Relaxed point defects in PICa2 (R-3m)

Each is one defect in a periodic cell, named by the atoms that it adds and removes. Nearby atoms may have rearranged, and its site needn't be the most stable one. Unless it was free, the lattice is the bulk crystal's, which may come from another functional.

Ca in place of one P atom (Ca25I12P11, charge +2, atomic moments summing to 0.3 μB), relaxed in r2SCAN:
48
Lattice="-8.6002 2.4827 -7.4274 -2.1501 -8.6893 -7.4274 -10.7503 1.2413 7.4274" pbc="T T T"
I -10.743 -3.651 -11.089
Ca -10.756 -6.219 -8.859
Ca -6.377 -6.217 -8.918
Ca -8.553 -2.445 -8.905
Ca -12.908 -2.587 -8.793
P -8.582 -4.983 -7.535
P -10.651 -1.108 -7.462
P -12.861 -4.967 -7.373
P -17.154 -4.94 -7.362
Ca -6.497 -3.769 -6.204
Ca -8.541 -7.417 -6.058
Ca -19.391 -3.739 -6.042
Ca -15.012 -3.686 -5.977
Ca -10.675 -3.726 -6.046
Ca -12.819 0.039 -5.991
Ca -8.445 -0.24 -5.806
Ca -4.52 -7.136 -5.624
I -4.633 -2.676 -4.038
I -10.665 -6.174 -3.778
I -12.848 -2.39 -3.772
I -17.163 -2.477 -3.735
I -8.628 -2.546 -3.664
I -6.398 1.218 -3.695
I -14.97 1.264 -3.744
I -10.699 1.271 -3.715
I -14.96 -6.34 -3.573
I -6.585 -6.169 -3.602
Ca -2.902 -1.788 -1.932
Ca -12.684 -4.657 -1.579
Ca -16.962 2.494 -1.494
Ca -14.98 -1.227 -1.437
Ca -10.707 -1.194 -1.359
Ca -6.507 -1.212 -1.393
Ca -12.863 2.475 -1.351
Ca -8.578 -4.949 -1.335
Ca -1.019 -0.231 -0.442
P -4.062 -0.007 -0.056
P -14.959 -3.795 -0.047
P -6.352 -3.673 -0.011
P -17.157 0.025 -0.047
P -12.87 0.001 0.04
P -8.549 0.02 0.042
P -10.678 -3.68 0.068
Ca -12.847 -2.477 1.421
Ca -15.014 1.262 1.417
Ca -8.519 -2.466 1.462
Ca -10.707 1.246 1.462
I -10.811 -1.143 3.84

Ca in place of one P atom (Ca25I12P11, charge +4, atomic moments summing to 0.2 μB), loosely relaxed in r2SCAN:
48
Lattice="-8.6002 2.4827 -7.4274 -2.1501 -8.6893 -7.4274 -10.7503 1.2413 7.4274" pbc="T T T"
I -10.731 -3.748 -11.151
Ca -6.535 -6.183 -8.96
Ca -8.564 -2.558 -8.877
Ca -10.744 -6.244 -8.833
Ca -12.934 -2.65 -8.781
Ca -3.583 -7.859 -8.263
P -17.217 -4.974 -7.385
P -12.892 -5.047 -7.385
P -8.565 -5.033 -7.445
P -10.708 -1.376 -7.418
P -14.955 -1.208 -7.433
Ca -6.482 -3.771 -6.11
Ca -12.805 0.01 -6.052
Ca -8.547 -7.47 -6.034
Ca -10.726 -3.843 -5.997
Ca -15.007 -3.717 -6.016
Ca -8.584 -0.226 -5.963
Ca -19.169 -3.635 -5.901
Ca -4.631 -7.236 -5.436
I -4.502 -2.662 -3.913
I -12.875 -2.263 -3.851
I -15.048 -6.26 -3.779
I -6.467 1.216 -3.781
I -10.676 1.262 -3.768
I -17.115 -2.463 -3.686
I -8.644 -2.526 -3.694
I -14.944 1.281 -3.724
I -10.836 -6.22 -3.563
I -6.686 -6.15 -3.586
Ca -2.56 -1.933 -1.778
Ca -12.475 -4.251 -1.68
Ca -16.995 2.376 -1.486
Ca -14.999 -1.252 -1.406
Ca -6.458 -1.258 -1.439
Ca -8.557 -4.929 -1.313
Ca -10.618 -1.129 -1.347
Ca -12.885 2.425 -1.339
P -14.875 -3.987 -0.068
P -3.977 -0.009 -0.1
P -12.877 -0.07 0.022
P -17.187 -0.031 -0.032
P -8.492 0.008 0.047
P -10.616 -3.654 0.135
Ca -15.046 1.205 1.412
Ca -10.704 1.19 1.44
Ca -12.832 -2.497 1.46
Ca -8.436 -2.436 1.483
I -10.747 -1.21 3.825

I in place of one P atom (Ca46I24P22, charge +2), relaxed in r2SCAN:
92
Lattice="0 2.4827 14.8549 12.9003 -2.4827 7.4274 10.7503 11.172 0" pbc="T T T"
I 0 -0.001 0
Ca 10.747 8.384 1.538
Ca 2.405 1.398 1.554
I 12.867 9.95 3.639
I 6.452 -1.241 3.714
I 4.368 2.518 3.747
I 8.624 2.486 3.717
I 10.75 6.141 3.744
I 6.467 6.207 3.706
Ca 4.299 0 6.023
Ca 8.588 0.014 5.994
Ca 6.472 3.738 6.036
Ca 10.734 3.74 6.05
Ca 15.066 3.755 6.025
Ca 12.897 7.444 6.02
Ca 8.594 7.454 6.024
Ca 17.159 7.452 6.009
Ca 10.748 11.173 6.015
P 2.148 1.24 7.426
P 6.461 1.237 7.432
P 10.762 1.226 7.442
P 15.046 1.237 7.436
P 4.303 4.964 7.428
P 8.606 4.98 7.447
P 12.903 4.958 7.432
P 17.212 4.979 7.423
P 10.752 8.692 7.42
P 15.04 8.687 7.426
P 19.368 8.683 7.416
Ca 4.3 2.489 8.83
Ca 8.583 2.514 8.848
Ca 17.218 2.519 8.84
Ca 15.048 6.207 8.85
Ca 8.603 9.926 8.829
Ca 12.89 9.931 8.832
Ca 17.182 9.919 8.815
Ca 12.905 2.507 8.877
Ca 6.441 6.214 8.851
Ca 10.758 6.219 8.854
Ca 19.343 6.197 8.861
Ca 10.489 -1.099 8.976
I 12.899 -0.035 11.071
I 10.744 3.713 11.144
I 15.059 3.712 11.136
I 17.212 7.449 11.13
I 8.592 7.461 11.147
I 12.907 7.458 11.14
I 21.536 7.464 11.064
I 15.103 11.143 11.105
I 8.547 0.03 11.178
I 2.115 3.706 11.22
I 6.438 3.722 11.153
I 10.751 11.206 11.211
Ca 13.161 12.271 13.307
Ca 4.308 4.974 13.422
Ca 8.603 4.965 13.433
Ca 12.893 4.952 13.429
Ca 17.21 4.957 13.432
Ca 6.433 8.652 13.443
Ca 10.745 8.664 13.407
Ca 15.068 8.658 13.434
Ca 10.761 1.24 13.45
Ca 15.047 1.245 13.453
Ca 6.469 1.253 13.467
Ca 19.35 8.682 13.452
P 15.045 6.192 14.836
P 8.605 9.935 14.848
P 12.89 9.946 14.84
P 4.283 2.488 14.866
P 8.611 2.484 14.857
P 12.899 2.48 14.863
P 6.438 6.192 14.86
P 10.748 6.214 14.85
P 19.348 6.207 14.855
P 17.19 9.934 14.85
P 21.503 9.931 14.856
Ca 12.917 7.432 16.233
Ca 17.18 7.433 16.247
Ca 12.903 -0.002 16.268
Ca 6.491 3.72 16.274
Ca 10.754 3.728 16.263
Ca 15.057 3.717 16.26
Ca 8.584 7.416 16.258
Ca 15.063 11.157 16.29
Ca 19.352 11.171 16.26
I 12.901 5.031 18.539
I 19.284 8.653 18.537
I 10.784 1.222 18.643
I 17.184 4.965 18.577
I 15.028 8.685 18.566
Ca 12.904 2.787 20.745
Ca 21.246 9.773 20.729

P in place of one I atom (Ca46I22P24, charge -2), relaxed in r2SCAN:
92
Lattice="0 2.4827 14.8549 12.9003 -2.4827 7.4274 10.7503 11.172 0" pbc="T T T"
Ca 2.148 1.186 1.342
Ca 10.755 8.689 1.336
I 4.29 2.469 3.713
I 8.583 2.507 3.703
I 6.458 6.213 3.714
I 10.75 6.222 3.713
I 12.888 9.934 3.716
I 17.161 9.939 3.706
Ca 8.594 -0.009 5.991
Ca 6.446 3.723 6.014
Ca 10.753 3.736 6.018
Ca 15.044 3.734 6.03
Ca 17.16 7.469 6.036
Ca 4.253 -0.034 6.087
Ca 8.601 7.5 6.086
Ca 12.905 7.496 6.089
Ca 10.746 11.169 6.09
P 19.375 8.675 7.338
P 6.452 1.24 7.42
P 10.751 1.24 7.406
P 15.046 1.242 7.423
P 4.306 4.962 7.43
P 8.602 4.96 7.43
P 12.898 4.962 7.446
P 17.196 4.963 7.434
P 2.151 1.238 7.464
P 10.754 8.68 7.467
P 15.023 8.7 7.513
Ca 10.745 -1.293 8.764
Ca 4.296 2.472 8.847
Ca 8.605 2.467 8.824
Ca 12.896 2.465 8.836
Ca 17.202 2.478 8.839
Ca 6.456 6.212 8.849
Ca 19.396 6.238 8.766
Ca 17.238 9.906 8.815
Ca 10.749 6.209 8.859
Ca 15.054 6.212 8.861
Ca 12.686 10.05 9.128
Ca 8.819 10.055 9.13
I 8.639 -0.015 11.136
I 12.905 -0.016 11.143
I 6.462 3.706 11.128
I 10.756 3.69 11.137
I 2.188 3.807 11.136
I 8.558 7.363 11.143
I 12.952 7.353 11.148
I 17.239 7.436 11.147
I 21.517 7.445 11.14
P 10.75 11.171 11.14
I 15.151 11.159 11.127
I 15.068 3.693 11.153
Ca 12.681 12.289 13.149
Ca 10.754 8.939 13.153
Ca 6.45 1.228 13.431
Ca 4.293 4.957 13.432
Ca 8.603 4.963 13.442
Ca 6.452 8.698 13.436
Ca 15.058 8.693 13.425
Ca 10.794 1.21 13.517
Ca 15.001 1.213 13.514
Ca 12.903 4.925 13.461
Ca 17.242 4.987 13.48
Ca 19.397 8.663 13.516
P 4.27 2.465 14.769
P 10.753 6.234 14.774
P 8.6 9.932 14.815
P 12.905 9.93 14.806
P 8.596 2.477 14.856
P 12.897 2.454 14.934
P 6.443 6.207 14.852
P 15.055 6.21 14.85
P 19.378 6.221 14.939
P 17.201 9.93 14.855
P 21.497 9.932 14.9
Ca 6.409 3.698 16.229
Ca 10.747 3.762 16.245
Ca 8.649 7.475 16.195
Ca 12.857 7.478 16.189
Ca 15.004 11.195 16.194
Ca 15.047 3.724 16.267
Ca 17.199 7.459 16.277
Ca 19.344 11.169 16.283
Ca 12.899 -0.248 16.553
I 10.7 1.333 18.556
I 12.892 4.996 18.569
I 17.189 4.984 18.581
I 15.014 8.701 18.573
I 19.252 8.701 18.578
Ca 21.715 9.81 20.579
Ca 12.9 2.476 20.848
P 12.898 0.007 22.242
